Relaxed structures from a DFT study of gaseous TaCl5(SMe2); name: pentachloro(dimethyl sulfide)tantalum

They can include metastable forms and fragments. An ion may have rearranged or come apart. Learned potentials proposed many of the starting structures.

The neutral form of TaCl5(SMe2) (2 C, 5 Cl, 6 H, 1 S and 1 Ta atoms, singlet), relaxed in ωB97X-D3(BJ):
15
pbc="F F F"
Ta 1.064 -1.521 0.695
Cl 2.678 -3.108 0.837
Cl 1.812 -0.6 -1.32
Cl 2.188 0.157 1.846
Cl -0.077 -2.023 2.644
Cl -0.49 -2.787 -0.483
C -0.007 1.955 0.247
S -0.834 0.378 0.464
C -1.579 0.212 -1.159
H 0.774 1.875 -0.521
H 0.441 2.232 1.207
H -0.762 2.701 -0.038
H -2.214 1.09 -1.336
H -2.194 -0.694 -1.153
H -0.801 0.13 -1.93

The cation of TaCl5(SMe2) (2 C, 5 Cl, 6 H, 1 S and 1 Ta atoms, charge +1, doublet), relaxed in ωB97X-D3(BJ):
15
pbc="F F F"
Ta 1.238 -2.258 1.408
Cl 3.05 -3.161 0.452
Cl 1.298 -0.638 -0.443
Cl 1.456 -0.491 2.788
Cl 1.166 -3.757 3.084
Cl -0.843 -2.772 0.689
C -0.037 2.376 -0.203
S -0.918 0.855 0.066
C -1.593 0.505 -1.542
H 0.644 2.272 -1.058
H 0.524 2.598 0.714
H -0.775 3.171 -0.395
H -2.37 1.254 -1.759
H -2.039 -0.498 -1.5
H -0.8 0.544 -2.301

The anion of TaCl5(SMe2) (2 C, 5 Cl, 6 H, 1 S and 1 Ta atoms, charge -1, doublet), relaxed in ωB97X-D3(BJ):
15
pbc="F F F"
Ta 0.999 -1.47 0.698
Cl 2.663 -3.133 0.877
Cl 1.782 -0.525 -1.353
Cl 2.335 0.136 1.931
Cl -0.225 -1.949 2.66
Cl -0.457 -2.945 -0.562
C 0.003 1.965 0.239
S -0.836 0.396 0.459
C -1.588 0.219 -1.159
H 0.715 1.892 -0.595
H 0.561 2.16 1.163
H -0.741 2.756 0.062
H -2.304 1.038 -1.321
H -2.101 -0.75 -1.167
H -0.807 0.212 -1.932

The neutral form of TaCl4(SMe2) (2 C, 4 Cl, 6 H, 1 S and 1 Ta atoms, doublet), relaxed in ωB97X-D3(BJ):
14
pbc="F F F"
Ta -0.588 1.424 1.298
Cl -0.898 2.619 3.261
Cl -2.811 1.191 0.727
Cl 0.63 -0.262 2.301
Cl 0.445 3.088 0.077
C -0.818 -1.589 -0.601
S -0.242 0.081 -0.899
C 1.519 -0.178 -1.101
H -1.892 -1.518 -0.381
H -0.291 -2.026 0.258
H -0.666 -2.196 -1.504
H 1.935 -0.682 -0.217
H 1.701 -0.769 -2.009
H 1.975 0.815 -1.21

The cation of TaCl4(SMe2) (2 C, 4 Cl, 6 H, 1 S and 1 Ta atoms, charge +1, singlet), relaxed in ωB97X-D3(BJ):
14
pbc="F F F"
Ta -0.246 -1.333 1.546
Cl -0.084 -3.094 2.921
Cl 1.29 -2 0.058
Cl 0.354 0.245 3.016
Cl -2.4 -1.587 0.991
C -0.88 0.201 -1.653
S -0.52 0.783 0.007
C 1.109 1.506 -0.209
H -0.106 -0.497 -1.999
H -0.933 1.076 -2.315
H -1.86 -0.292 -1.629
H 1.448 1.866 0.77
H 1.013 2.36 -0.893
H 1.814 0.767 -0.612

The anion of TaCl4(SMe2) (2 C, 4 Cl, 6 H, 1 S and 1 Ta atoms, charge -1, triplet), relaxed in ωB97X-D3(BJ):
14
pbc="F F F"
Ta -0.578 1.426 1.263
Cl -1.068 2.654 3.292
Cl 1.038 2.968 0.387
Cl -2.825 1.366 0.425
Cl 0.247 -0.544 2.361
C -0.922 -1.383 -0.861
S -0.087 0.204 -0.942
C 1.621 -0.344 -0.866
H -1.997 -1.163 -0.831
H -0.633 -1.906 0.061
H -0.686 -1.987 -1.751
H 1.783 -0.921 0.055
H 1.874 -0.939 -1.757
H 2.235 0.567 -0.835
